Relaxed structures from a DFT study of Mo(NMe2)4 adsorbed on W(110), with half a layer of O in threefold hollows (2×1)

They can include metastable forms and reference structures, such as a clean host or a free molecule. Learned potentials proposed many of the starting structures, and made any amorphous part.

A slab (C8H24MoN4O8W64), relaxed in r2SCAN+rVV10 with the first 32 atoms held:
109
Lattice="10.9511 0 0 -3.6504 10.3248 0 0 0 32" pbc="T T F"
W 0.913 1.291 5
W 3.65 1.291 5
W 6.388 1.291 5
W 9.126 1.291 5
W 0 3.872 5
W 2.738 3.872 5
W 5.476 3.872 5
W 8.213 3.872 5
W -0.913 6.453 5
W 1.825 6.453 5
W 4.563 6.453 5
W 7.301 6.453 5
W -1.825 9.034 5
W 0.913 9.034 5
W 3.65 9.034 5
W 6.388 9.034 5
W 0 0 7.235
W 2.738 0 7.235
W 5.476 0 7.235
W 8.213 0 7.235
W -0.913 2.581 7.235
W 1.825 2.581 7.235
W 4.563 2.581 7.235
W 7.301 2.581 7.235
W -1.825 5.162 7.235
W 0.913 5.162 7.235
W 3.65 5.162 7.235
W 6.388 5.162 7.235
W -2.738 7.744 7.235
W 0 7.744 7.235
W 2.738 7.744 7.235
W 5.476 7.744 7.235
W 9.106 1.304 9.442
W 6.376 9.053 9.441
W 0.904 1.3 9.488
W 3.629 1.293 9.454
W 6.374 1.304 9.495
W -0.006 3.88 9.486
W 2.738 3.887 9.483
W 5.448 3.898 9.53
W 8.178 3.888 9.46
W 4.569 6.446 9.542
W -0.916 6.464 9.482
W 1.838 6.451 9.478
W 7.272 6.464 9.468
W -1.833 9.044 9.49
W 0.896 9.044 9.451
W 3.645 9.044 9.489
W 9.921 2.644 11.633
W 9.041 5.253 11.611
W 2.641 7.838 11.63
W 8.13 7.852 11.641
W 5.377 0.072 11.653
W 10.857 0.087 11.65
W 1.813 2.535 11.697
W 7.298 2.556 11.7
W 4.438 2.662 11.667
W 0.922 5.116 11.683
W 0.026 7.713 11.694
W 5.499 7.743 11.697
W -0.888 10.296 11.71
W 4.584 10.313 11.689
W 6.48 5.19 11.862
W 3.526 5.143 11.972
O 6.833 0.891 12.85
O 0.368 3.446 12.828
O -0.457 6.034 12.848
O 4.114 8.689 12.838
O 1.339 0.888 12.866
O -1.373 8.642 12.857
O 5.862 3.372 12.957
O 5.095 6.252 13.025
N 2.956 5.228 14.143
N 7.18 5.15 14.133
H -2.225 6.583 14.283
H 7.085 7.264 14.254
H 2.961 7.353 14.254
H 7.717 3.103 14.418
H 9.078 4.239 14.442
H 1.371 6.586 14.417
H 5.708 1.671 14.453
H 2.405 3.194 14.497
Mo 5.083 4.694 14.498
H 1.085 4.359 14.648
C 7.695 6.435 14.618
C 8.027 4.101 14.727
C 2.434 6.498 14.666
C 2.148 4.199 14.83
H 4.705 7.807 14.924
H 4.095 1.273 15.076
C 5.05 1.766 15.307
N 4.839 3.163 15.681
H 7.703 6.465 15.71
H 7.97 4.156 15.822
H 2.528 6.525 15.757
H 2.311 4.282 15.908
C 4.962 7.468 15.923
N 5.174 6.028 15.97
H 5.5 1.23 16.152
H 5.876 7.991 16.231
H 4.169 7.781 16.616
H 3.344 2.519 17.004
C 4.221 3.176 17.002
H 6.22 4.688 17.234
C 5.857 5.712 17.219
H 3.908 4.175 17.291
H 6.705 6.384 17.396
H 4.92 2.788 17.753
H 5.175 5.849 18.071

A slab (C8H24MoN4O8W64), relaxed in r2SCAN+rVV10 with the first 32 atoms held:
109
Lattice="10.9511 0 0 -3.6504 10.3248 0 0 0 32" pbc="T T F"
W 0.913 1.291 5
W 3.65 1.291 5
W 6.388 1.291 5
W 9.126 1.291 5
W 0 3.872 5
W 2.738 3.872 5
W 5.476 3.872 5
W 8.213 3.872 5
W -0.913 6.453 5
W 1.825 6.453 5
W 4.563 6.453 5
W 7.301 6.453 5
W -1.825 9.034 5
W 0.913 9.034 5
W 3.65 9.034 5
W 6.388 9.034 5
W 0 0 7.235
W 2.738 0 7.235
W 5.476 0 7.235
W 8.213 0 7.235
W -0.913 2.581 7.235
W 1.825 2.581 7.235
W 4.563 2.581 7.235
W 7.301 2.581 7.235
W -1.825 5.162 7.235
W 0.913 5.162 7.235
W 3.65 5.162 7.235
W 6.388 5.162 7.235
W -2.738 7.744 7.235
W 0 7.744 7.235
W 2.738 7.744 7.235
W 5.476 7.744 7.235
W 9.113 1.316 9.437
W 0.907 1.303 9.488
W 3.638 1.303 9.452
W 6.378 1.3 9.492
W -0.011 3.883 9.49
W 2.72 3.878 9.452
W 5.461 3.88 9.492
W 8.19 3.888 9.453
W -0.938 6.476 9.505
W 1.813 6.473 9.476
W 4.54 6.469 9.501
W 7.278 6.47 9.471
W -1.83 9.04 9.508
W 0.919 9.033 9.475
W 3.649 9.042 9.51
W 6.39 9.044 9.465
W 5.389 0.062 11.643
W 10.867 0.118 11.62
W 3.525 5.212 11.628
W 8.241 0.019 11.666
W 1.844 2.553 11.701
W 7.312 2.565 11.7
W 4.464 2.652 11.657
W 9.938 2.67 11.66
W 0.897 5.123 11.689
W 6.373 5.138 11.701
W 8.986 5.244 11.652
W -0.013 7.695 11.701
W 5.455 7.734 11.675
W -0.886 10.282 11.699
W 8.044 7.787 11.83
W 2.589 7.738 11.879
O 1.378 0.914 12.844
O 6.834 0.913 12.847
O 0.421 3.474 12.858
O 5.9 3.469 12.858
O -0.517 6.035 12.864
O -1.32 8.656 12.9
O 4.227 8.777 12.942
O 4.991 6.064 12.956
N 2.705 7.23 14.144
N 7.08 7.842 14.07
H 6.769 9.944 14.199
H 2.756 5.104 14.256
H 1.126 5.815 14.319
H -2.502 9.427 14.443
H 7.734 5.855 14.452
H 2.231 9.277 14.503
C 2.166 5.948 14.627
Mo 4.851 7.505 14.597
H 0.861 8.166 14.633
C 7.41 9.168 14.637
H 7.673 0.085 14.68
H 6.01 4.691 14.709
H -1.994 7.097 14.731
C 7.891 6.865 14.83
C 1.931 8.286 14.839
H 4.668 3.982 15.6
C 5.466 4.736 15.642
H 2.177 5.918 15.72
H 7.259 9.175 15.719
C 4.422 10.282 15.68
H 8.927 0.635 15.806
N 4.91 6.06 15.879
H 7.629 6.894 15.897
H 2.081 8.221 15.926
N 4.825 8.903 15.936
H 7.305 0.259 16.404
H 6.136 4.461 16.468
H 3.518 5.169 17.192
C 4.192 6.031 17.152
H 3.612 6.939 17.303
C 5.375 8.831 17.287
H 6.089 9.646 17.45
H 5.882 7.887 17.46
H 4.901 5.92 17.982
H 4.577 8.954 18.031

A slab (C8H24MoN4O8W64), relaxed in r2SCAN+rVV10 with the first 32 atoms held:
109
Lattice="10.9511 0 0 -3.6504 10.3248 0 0 0 32" pbc="T T F"
W 0.913 1.291 5
W 3.65 1.291 5
W 6.388 1.291 5
W 9.126 1.291 5
W 0 3.872 5
W 2.738 3.872 5
W 5.476 3.872 5
W 8.213 3.872 5
W -0.913 6.453 5
W 1.825 6.453 5
W 4.563 6.453 5
W 7.301 6.453 5
W -1.825 9.034 5
W 0.913 9.034 5
W 3.65 9.034 5
W 6.388 9.034 5
W 0 0 7.235
W 2.738 0 7.235
W 5.476 0 7.235
W 8.213 0 7.235
W -0.913 2.581 7.235
W 1.825 2.581 7.235
W 4.563 2.581 7.235
W 7.301 2.581 7.235
W -1.825 5.162 7.235
W 0.913 5.162 7.235
W 3.65 5.162 7.235
W 6.388 5.162 7.235
W -2.738 7.744 7.235
W 0 7.744 7.235
W 2.738 7.744 7.235
W 5.476 7.744 7.235
W 7.283 6.473 9.45
W 6.373 9.059 9.445
W 0.903 1.3 9.491
W 3.634 1.296 9.458
W 6.373 1.302 9.503
W 9.1 1.306 9.456
W -0.01 3.881 9.492
W 2.73 3.89 9.48
W 5.452 3.894 9.517
W 8.184 3.884 9.458
W 1.835 6.45 9.478
W -0.919 6.461 9.489
W 4.564 6.465 9.517
W -1.832 9.045 9.491
W 0.899 9.043 9.457
W 3.64 9.045 9.495
W 4.448 2.644 11.644
W 9.005 5.251 11.639
W 2.646 7.811 11.645
W 8.124 7.843 11.638
W 5.376 0.07 11.669
W 10.845 0.087 11.657
W 1.815 2.537 11.689
W 7.292 2.57 11.724
W 9.905 2.652 11.655
W 0.908 5.111 11.697
W 6.401 5.161 11.715
W 0.026 7.709 11.704
W 5.495 7.74 11.689
W -0.895 10.289 11.708
W 4.568 10.309 11.705
W 3.509 5.145 11.912
O 0.378 3.462 12.847
O -0.474 6.041 12.849
O 1.336 0.89 12.856
O 6.815 0.9 12.869
O -1.383 8.639 12.855
O 4.095 8.661 12.85
O 5.898 3.5 12.988
O 5.139 6.176 12.992
N 3.414 4.674 14.107
H 3.552 2.552 14.219
H 1.89 3.186 14.294
H 2.804 6.69 14.445
H -1.82 6.682 14.499
H 7.483 7.329 14.505
C 2.927 3.373 14.584
H 1.509 5.499 14.592
H 6.524 2.033 14.744
H 8.281 3.237 14.742
H -1.382 4.446 14.713
Mo 5.652 4.935 14.722
N 7.609 5.235 14.754
C 2.574 5.682 14.787
H 4.504 7.764 14.772
C 8.142 6.576 14.946
C 8.578 4.216 15.119
H 5.129 1.404 15.62
C 5.983 2.093 15.68
H 2.946 3.344 15.678
C 4.839 7.656 15.797
H 2.731 5.64 15.874
N 5.534 3.448 15.965
N 5.402 6.338 16.046
H 8.233 6.791 16.019
H 5.595 8.429 15.989
H 8.664 4.152 16.215
H 6.63 1.739 16.493
H 3.993 7.854 16.47
C 4.833 3.447 17.244
H 4.117 2.618 17.29
H 4.297 4.378 17.406
C 5.978 6.311 17.386
H 6.586 5.42 17.529
H 6.599 7.197 17.558
H 5.547 3.298 18.065
H 5.188 6.327 18.148

A slab (C8H24MoN4O8W64), relaxed in r2SCAN+rVV10 with the first 32 atoms held:
109
Lattice="10.9511 0 0 -3.6504 10.3248 0 0 0 32" pbc="T T F"
W 0.913 1.291 5
W 3.65 1.291 5
W 6.388 1.291 5
W 9.126 1.291 5
W 0 3.872 5
W 2.738 3.872 5
W 5.476 3.872 5
W 8.213 3.872 5
W -0.913 6.453 5
W 1.825 6.453 5
W 4.563 6.453 5
W 7.301 6.453 5
W -1.825 9.034 5
W 0.913 9.034 5
W 3.65 9.034 5
W 6.388 9.034 5
W 0 0 7.235
W 2.738 0 7.235
W 5.476 0 7.235
W 8.213 0 7.235
W -0.913 2.581 7.235
W 1.825 2.581 7.235
W 4.563 2.581 7.235
W 7.301 2.581 7.235
W -1.825 5.162 7.235
W 0.913 5.162 7.235
W 3.65 5.162 7.235
W 6.388 5.162 7.235
W -2.738 7.744 7.235
W 0 7.744 7.235
W 2.738 7.744 7.235
W 5.476 7.744 7.235
W 6.375 9.06 9.437
W 0.902 1.302 9.49
W 3.632 1.297 9.452
W 6.374 1.299 9.492
W 9.103 1.306 9.454
W -0.025 3.895 9.505
W 2.725 3.892 9.476
W 5.452 3.887 9.499
W 8.191 3.889 9.472
W -0.917 6.459 9.508
W 1.832 6.452 9.475
W 4.562 6.461 9.51
W 7.303 6.463 9.465
W -1.83 9.046 9.488
W 0.901 9.047 9.452
W 3.64 9.044 9.492
W 4.439 2.63 11.627
W 2.652 7.806 11.643
W 8.13 7.86 11.62
W 5.377 0.071 11.657
W 10.852 0.089 11.66
W 1.81 2.541 11.689
W 7.288 2.558 11.701
W 9.899 2.663 11.652
W 0.901 5.114 11.701
W 6.366 5.152 11.674
W 0.027 7.701 11.698
W 5.504 7.764 11.665
W -0.894 10.296 11.701
W 4.574 10.309 11.699
W 8.957 5.206 11.838
W 3.502 5.156 11.881
O -1.359 8.658 12.844
O 4.097 8.658 12.847
O 1.334 0.892 12.858
O 6.812 0.888 12.857
O 0.398 3.454 12.865
O -0.403 6.078 12.901
O 5.138 6.197 12.94
O 5.906 3.482 12.954
N 3.631 4.643 14.142
N 8.021 5.258 14.077
H 7.699 7.36 14.206
H 3.688 2.518 14.255
H 2.056 3.224 14.317
H 8.7 3.28 14.459
H 3.159 6.691 14.507
H -1.571 6.852 14.453
C 3.097 3.361 14.625
Mo 5.785 4.927 14.587
H 1.789 5.579 14.638
C 8.342 6.587 14.645
H 6.986 2.128 14.702
H -1.047 4.537 14.745
H 4.958 7.833 14.669
C 8.84 4.292 14.84
C 2.86 5.698 14.842
H 5.646 1.4 15.579
C 6.433 2.164 15.63
H 3.106 3.331 15.719
H 8.189 6.592 15.727
C 5.355 7.704 15.67
H 6.212 8.378 15.799
N 5.857 3.479 15.865
H 8.573 4.316 15.906
H 3.012 5.632 15.928
N 5.752 6.324 15.928
H 4.586 8.009 16.392
H 7.101 1.897 16.46
C 5.132 3.439 17.133
H 4.466 2.57 17.166
H 4.541 4.34 17.284
C 6.288 6.249 17.284
H 6.796 5.305 17.459
H 6.999 7.065 17.455
H 5.837 3.332 17.967
H 5.483 6.369 18.021

A slab (C8H24MoN4O8W64, net moment 0.9 μB), relaxed in r2SCAN+rVV10 with the first 32 atoms held:
109
Lattice="10.9511 0 0 -3.6504 10.3248 0 0 0 32" pbc="T T F"
W 0.913 1.291 5
W 3.65 1.291 5
W 6.388 1.291 5
W 9.126 1.291 5
W 0 3.872 5
W 2.738 3.872 5
W 5.476 3.872 5
W 8.213 3.872 5
W -0.913 6.453 5
W 1.825 6.453 5
W 4.563 6.453 5
W 7.301 6.453 5
W -1.825 9.034 5
W 0.913 9.034 5
W 3.65 9.034 5
W 6.388 9.034 5
W 0 0 7.235
W 2.738 0 7.235
W 5.476 0 7.235
W 8.213 0 7.235
W -0.913 2.581 7.235
W 1.825 2.581 7.235
W 4.563 2.581 7.235
W 7.301 2.581 7.235
W -1.825 5.162 7.235
W 0.913 5.162 7.235
W 3.65 5.162 7.235
W 6.388 5.162 7.235
W -2.738 7.744 7.235
W 0 7.744 7.235
W 2.738 7.744 7.235
W 5.476 7.744 7.235
W 9.106 1.302 9.441
W 6.377 9.051 9.442
W 0.905 1.298 9.489
W 3.63 1.295 9.456
W 6.372 1.305 9.496
W -0.006 3.88 9.485
W 2.737 3.885 9.481
W 5.448 3.897 9.531
W 8.181 3.887 9.458
W 4.57 6.447 9.537
W -0.916 6.465 9.483
W 1.835 6.452 9.477
W 7.273 6.462 9.468
W -1.834 9.043 9.491
W 0.896 9.046 9.452
W 3.644 9.044 9.489
W 9.92 2.641 11.629
W 9.045 5.251 11.618
W 2.64 7.84 11.632
W 8.131 7.852 11.641
W 5.377 0.08 11.654
W 10.859 0.085 11.652
W 1.812 2.539 11.699
W 7.304 2.558 11.698
W 4.443 2.675 11.686
W 0.912 5.115 11.683
W 0.025 7.716 11.695
W 5.5 7.735 11.694
W -0.886 10.3 11.711
W 4.586 10.309 11.688
W 3.507 5.15 11.937
W 6.492 5.186 11.85
O 6.839 0.891 12.847
O 0.365 3.445 12.826
O 4.118 8.682 12.836
O 1.338 0.89 12.865
O -0.459 6.042 12.854
O -1.374 8.646 12.857
O 5.878 3.378 12.961
O 5.089 6.215 13.008
N 7.2 5.156 14.129
N 2.965 5.227 14.155
H -2.21 6.592 14.319
H 7.1 7.269 14.254
H 3.033 7.351 14.271
H 7.757 3.113 14.411
H 1.417 6.634 14.418
H 5.883 1.71 14.515
H 2.372 3.209 14.508
H 9.104 4.262 14.477
Mo 5.081 4.69 14.497
H 1.068 4.399 14.629
C 7.703 6.439 14.628
C 8.047 4.113 14.734
C 2.475 6.512 14.674
C 2.125 4.221 14.829
H 4.818 7.799 14.921
H 4.326 1.175 15.163
C 5.223 1.775 15.37
N 4.859 3.153 15.68
H 7.681 6.465 15.721
H 7.962 4.159 15.828
H 2.563 6.534 15.767
H 2.269 4.306 15.909
C 5.04 7.463 15.93
N 5.187 6.019 16.007
H 5.726 1.325 16.236
H 5.963 7.962 16.254
H 4.24 7.819 16.595
H 3.297 2.482 16.911
C 4.163 3.152 16.96
H 3.823 4.146 17.234
H 6.115 4.648 17.326
C 5.799 5.687 17.284
H 6.678 6.317 17.477
H 4.824 2.772 17.749
H 5.102 5.872 18.116

A slab (C8H24MoN4O8W64, net moment 0.3 μB), relaxed in rev-vdW-DF2 with the first 32 atoms held:
109
Lattice="10.9873 0 0 -3.6624 10.3589 0 0 0 32.1056" pbc="T T F"
W 0.916 1.295 5.017
W 3.662 1.295 5.017
W 6.409 1.295 5.017
W 9.156 1.295 5.017
W 0 3.885 5.017
W 2.747 3.885 5.017
W 5.494 3.885 5.017
W 8.24 3.885 5.017
W -0.916 6.474 5.017
W 1.831 6.474 5.017
W 4.578 6.474 5.017
W 7.325 6.474 5.017
W -1.831 9.064 5.017
W 0.916 9.064 5.017
W 3.662 9.064 5.017
W 6.409 9.064 5.017
W 0 0 7.259
W 2.747 0 7.259
W 5.494 0 7.259
W 8.24 0 7.259
W -0.916 2.59 7.259
W 1.831 2.59 7.259
W 4.578 2.59 7.259
W 7.325 2.59 7.259
W -1.831 5.179 7.259
W 0.916 5.179 7.259
W 3.662 5.179 7.259
W 6.409 5.179 7.259
W -2.747 7.77 7.259
W 0 7.77 7.259
W 2.747 7.77 7.259
W 5.494 7.77 7.259
W 0.907 1.304 9.517
W 3.641 1.299 9.483
W 6.393 1.307 9.523
W 9.135 1.309 9.469
W -0.007 3.892 9.514
W 2.749 3.903 9.512
W 8.203 3.902 9.489
W -0.92 6.486 9.51
W 1.844 6.473 9.505
W 7.294 6.486 9.498
W -1.84 9.074 9.519
W 0.899 9.076 9.479
W 3.656 9.074 9.517
W 6.396 9.084 9.47
W 5.466 3.913 9.562
W 4.583 6.464 9.575
W 9.067 5.277 11.645
W 5.39 0.078 11.689
W 10.889 0.093 11.689
W 1.812 2.548 11.73
W 7.318 2.567 11.733
W 4.451 2.676 11.711
W 9.947 2.656 11.668
W 0.92 5.135 11.712
W 0.024 7.742 11.724
W 5.512 7.773 11.73
W 2.649 7.866 11.666
W 8.154 7.885 11.676
W -0.896 10.334 11.744
W 4.594 10.35 11.72
W 6.492 5.208 11.908
W 3.534 5.16 12.021
O 1.346 0.895 12.912
O 6.857 0.895 12.892
O 0.365 3.462 12.87
O -0.457 6.059 12.888
O -1.372 8.674 12.901
O 4.127 8.722 12.883
O 5.888 3.378 13.01
O 5.115 6.286 13.079
N 2.971 5.237 14.205
N 7.23 5.173 14.186
H -2.204 6.614 14.335
H 7.13 7.298 14.303
H 2.941 7.373 14.314
H 7.788 3.116 14.443
H 5.854 1.705 14.546
H 2.453 3.182 14.541
H 9.146 4.272 14.497
Mo 5.119 4.726 14.534
H 1.353 6.575 14.481
H 1.099 4.33 14.684
C 2.426 6.502 14.73
C 7.745 6.463 14.671
C 8.086 4.12 14.773
C 2.17 4.188 14.879
H 4.7 7.845 14.967
H 4.27 1.23 15.215
C 5.202 1.794 15.414
N 4.903 3.191 15.74
H 2.52 6.53 15.831
H 7.755 6.494 15.771
H 8.019 4.157 15.876
H 2.318 4.269 15.967
N 5.208 6.07 16.023
C 4.974 7.509 15.971
H 5.699 1.314 16.277
H 5.89 8.054 16.27
H 4.178 7.817 16.677
H 3.402 2.522 17.063
C 4.266 3.211 17.056
H 3.916 4.212 17.323
H 6.279 4.74 17.296
C 5.888 5.763 17.28
H 6.727 6.458 17.466
H 4.971 2.856 17.83
H 5.194 5.885 18.135

A slab (C8H24MoN4O8W64, net moment 0.6 μB), relaxed in vdW-DF2 with the first 32 atoms held:
109
Lattice="11.2424 0 0 -3.7475 10.5994 0 0 0 32.8512" pbc="T T F"
W 0.937 1.325 5.133
W 3.747 1.325 5.133
W 6.558 1.325 5.133
W 9.369 1.325 5.133
W 0 3.975 5.133
W 2.811 3.975 5.133
W 5.622 3.975 5.133
W 8.431 3.975 5.133
W -0.937 6.625 5.133
W 1.873 6.625 5.133
W 4.684 6.625 5.133
W 7.495 6.625 5.133
W -1.874 9.274 5.133
W 0.937 9.274 5.133
W 3.747 9.274 5.133
W 6.558 9.274 5.133
W 0 0 7.427
W 2.811 0 7.427
W 5.622 0 7.427
W 8.431 0 7.427
W -0.937 2.65 7.427
W 1.873 2.65 7.427
W 4.684 2.65 7.427
W 7.495 2.65 7.427
W -1.874 5.299 7.427
W 0.937 5.299 7.427
W 3.747 5.299 7.427
W 6.558 5.299 7.427
W -2.811 7.95 7.427
W 0 7.95 7.427
W 2.811 7.95 7.427
W 5.622 7.95 7.427
W 0.926 1.333 9.742
W 3.73 1.331 9.711
W 9.34 1.341 9.706
W -0.008 3.982 9.74
W 2.806 3.995 9.733
W 8.403 3.988 9.701
W -0.941 6.634 9.735
W 1.89 6.621 9.735
W 7.477 6.649 9.691
W -1.88 9.286 9.746
W 0.922 9.286 9.709
W 6.538 9.299 9.699
W 6.543 1.336 9.76
W 5.598 4 9.768
W 4.686 6.633 9.781
W 3.739 9.286 9.752
W 9.23 5.406 11.931
W 8.332 8.057 11.947
W 5.505 0.081 11.985
W 11.117 0.097 11.968
W 1.875 2.595 12
W 7.486 2.641 12.037
W 4.543 2.74 11.965
W 10.149 2.727 11.956
W 0.941 5.238 11.999
W 6.579 5.296 11.996
W 0.039 7.91 12.01
W 5.656 7.934 12.007
W 2.707 8.033 11.954
W -0.902 10.556 12.027
W 4.699 10.581 12.021
W 3.569 5.274 12.297
O 1.371 0.902 13.183
O 6.998 0.927 13.204
O 0.385 3.532 13.161
O -0.477 6.188 13.169
O -1.422 8.853 13.185
O 4.221 8.884 13.186
O 6.056 3.62 13.336
O 5.355 6.312 13.372
N 3.386 4.999 14.583
H 3.237 2.871 14.822
H 3.001 7.105 14.819
H 1.68 3.714 14.881
H 1.577 6.078 15.024
H -1.808 6.504 15.034
H 6.351 2.036 15.15
H 8.238 3.126 15.202
C 2.732 3.778 15.156
H 9.646 4.195 15.154
Mo 5.764 5.053 15.188
C 2.655 6.153 15.211
H 4.814 8.023 15.197
N 7.774 5.2 15.327
H 7.887 7.327 15.257
C 8.656 4.048 15.599
C 8.486 6.474 15.574
H 4.919 1.5 16.036
C 5.829 2.114 16.095
H 2.774 3.818 16.247
C 5.148 7.914 16.221
H 2.809 6.149 16.299
N 5.486 3.517 16.423
H 5.985 8.607 16.385
N 5.58 6.53 16.514
H 8.709 6.575 16.646
H 8.787 3.93 16.686
H 6.462 1.693 16.888
H 4.334 8.214 16.894
C 4.793 3.548 17.731
H 4.001 2.792 17.77
H 4.349 4.521 17.923
C 6.136 6.475 17.886
H 6.843 7.296 18.049
H 6.647 5.531 18.063
H 5.507 3.318 18.533
H 5.331 6.586 18.625
